Relaxed structures: P63mc CdS(10-10) on Cmc21 Cs2S3(110)

2 cells of CdS(10-10) on 1 of Cs2S3(110), with [0001] along [1-10]; the film is strained by −1.1% and −3.8% in the plane and +2.9% along its normal. The learned potential PET-MAD placed the film on the substrate, for up to three pairs of terminations. DFT then relaxed up to 6 Å on each side of the interface, with the rest of the substrate held and the rest of the film rigid, and the same atoms of each slab alone.

The interface (24 Cd, 12 Cs and 42 S atoms), relaxed in r2SCAN+rVV10:
78
Lattice="6.6857 0 0 0 7.9851 0 0 0 53.76" pbc="T T F"
S 3.654 6.792 6.895
Cs 0.327 7.778 6.852
S 2.501 5.604 8.142
Cs 3.464 1.892 8.707
S 0.123 2.611 9.098
S 1.966 6.726 9.816
Cs 5.32 5.738 9.972
S 6.192 1.475 10.735
S 4.85 2.646 11.829
Cs 1.508 3.948 12.127
Cs 2.72 7.94 12.976
S 6.064 6.638 13.274
S 4.734 5.485 14.387
Cs 5.689 1.725 15.055
S 2.371 2.646 15.37
S 4.143 6.638 16.016
Cs 0.825 5.717 16.331
S 1.78 1.493 17
S 0.45 2.646 18.112
Cs 3.794 3.948 18.41
Cs 5.006 7.94 19.259
S 1.746 6.594 19.677
S 0.297 5.476 20.69
Cs 1.157 1.686 21.38
S 4.43 2.719 21.561
S 6.237 6.698 22.208
Cs 2.919 5.944 22.958
S 4.107 1.453 23.163
Cs 6.304 3.857 24.168
S 2.848 2.486 24.501
S 6.119 5.968 26.798
S 6.175 1.942 26.851
Cd 3.703 2.014 26.887
Cd 3.843 5.98 27.632
S 2.7 0.082 28.24
Cd 0.097 3.952 28.185
Cd 0.15 7.949 28.177
S 2.663 3.921 28.262
S 5.996 3.976 30.6
S 6.01 7.956 30.589
Cd 3.483 0.007 30.657
Cd 3.472 3.966 30.662
Cd 0.113 1.974 31.904
S 2.644 1.986 31.942
Cd 0.113 5.966 31.904
S 2.644 5.979 31.942
Cd 3.455 1.978 34.336
S 5.984 1.982 34.298
Cd 3.455 5.971 34.336
S 5.984 5.974 34.298
Cd 0.113 3.97 35.603
S 2.644 3.982 35.641
Cd 0.113 7.962 35.603
S 2.644 7.975 35.641
Cd 3.455 3.974 38.035
S 5.984 3.978 37.997
Cd 3.455 7.967 38.035
S 5.984 7.971 37.997
Cd 0.113 1.974 39.303
S 2.644 1.986 39.34
Cd 0.113 5.966 39.303
S 2.644 5.979 39.34
Cd 3.455 1.978 41.734
S 5.984 1.982 41.696
Cd 3.455 5.971 41.734
S 5.984 5.974 41.696
Cd 0.181 3.977 42.925
Cd 0.181 7.969 42.925
S 2.701 3.976 43.083
S 2.701 7.969 43.083
S 6.046 3.978 45.33
S 6.046 7.971 45.33
Cd 3.49 3.978 45.554
Cd 3.49 7.97 45.554
Cd 0.613 1.981 46.08
Cd 0.613 5.974 46.08
S 2.855 1.982 46.916
S 2.855 5.974 46.916

The slab of Cmc21 Cs2S3(110) alone (12 Cs and 18 S atoms), relaxed in r2SCAN+rVV10:
30
Lattice="6.6857 0 0 0 7.9851 0 0 0 30.72" pbc="T T F"
Cs 0.327 7.778 6.515
S 3.654 6.792 6.558
S 2.501 5.604 7.805
Cs 3.464 1.892 8.37
S 0.123 2.611 8.761
S 1.966 6.726 9.479
Cs 5.32 5.738 9.636
S 6.192 1.475 10.398
S 4.85 2.646 11.493
Cs 1.508 3.948 11.791
Cs 2.72 7.94 12.639
S 6.064 6.638 12.937
S 4.734 5.485 14.05
Cs 5.689 1.725 14.718
S 2.371 2.646 15.033
S 4.143 6.638 15.679
Cs 0.825 5.717 15.994
S 1.78 1.493 16.663
S 0.45 2.646 17.775
Cs 3.794 3.948 18.073
Cs 5.006 7.94 18.922
S 1.661 6.658 19.259
S 0.311 5.477 20.337
Cs 1.178 1.753 21.08
S 4.528 2.738 21.243
S 6.373 6.606 21.977
Cs 3.037 5.893 22.361
S 4.001 1.599 22.91
S 2.843 2.775 24.161
Cs 6.18 3.764 24.205

The strained slab of P63mc CdS(10-10) alone (24 Cd and 24 S atoms), relaxed in r2SCAN+rVV10:
48
Lattice="6.6857 0 0 0 7.9851 0 0 0 33.6" pbc="T T F"
S 6.191 1.99 6.703
S 6.19 5.984 6.704
Cd 3.95 1.986 7.542
Cd 3.949 5.978 7.544
Cd 0.142 3.988 8.059
Cd 0.142 7.98 8.06
S 2.696 3.984 8.296
S 2.696 7.976 8.295
S 6.038 3.974 10.533
S 6.037 7.966 10.534
Cd 3.52 3.983 10.697
Cd 3.52 7.976 10.697
Cd 0.102 1.975 11.886
S 2.633 1.987 11.924
Cd 0.102 5.968 11.886
S 2.633 5.98 11.924
Cd 3.444 1.98 14.318
S 5.973 1.983 14.28
Cd 3.444 5.972 14.318
S 5.973 5.976 14.28
Cd 0.102 3.971 15.585
S 2.633 3.984 15.623
Cd 0.102 7.964 15.585
S 2.633 7.976 15.623
Cd 3.444 3.976 18.017
S 5.973 3.98 17.979
Cd 3.444 7.968 18.017
S 5.973 7.972 17.979
Cd 0.102 1.975 19.284
S 2.633 1.987 19.322
Cd 0.102 5.968 19.284
S 2.633 5.98 19.322
Cd 3.444 1.98 21.716
S 5.973 1.983 21.678
Cd 3.444 5.972 21.716
S 5.973 5.976 21.678
Cd 0.17 3.978 22.907
Cd 0.17 7.971 22.907
S 2.69 3.978 23.065
S 2.69 7.97 23.065
S 6.036 3.98 25.312
S 6.036 7.972 25.312
Cd 3.479 3.979 25.536
Cd 3.479 7.972 25.536
Cd 0.602 1.983 26.062
Cd 0.602 5.975 26.062
S 2.844 1.983 26.897
S 2.844 5.976 26.897
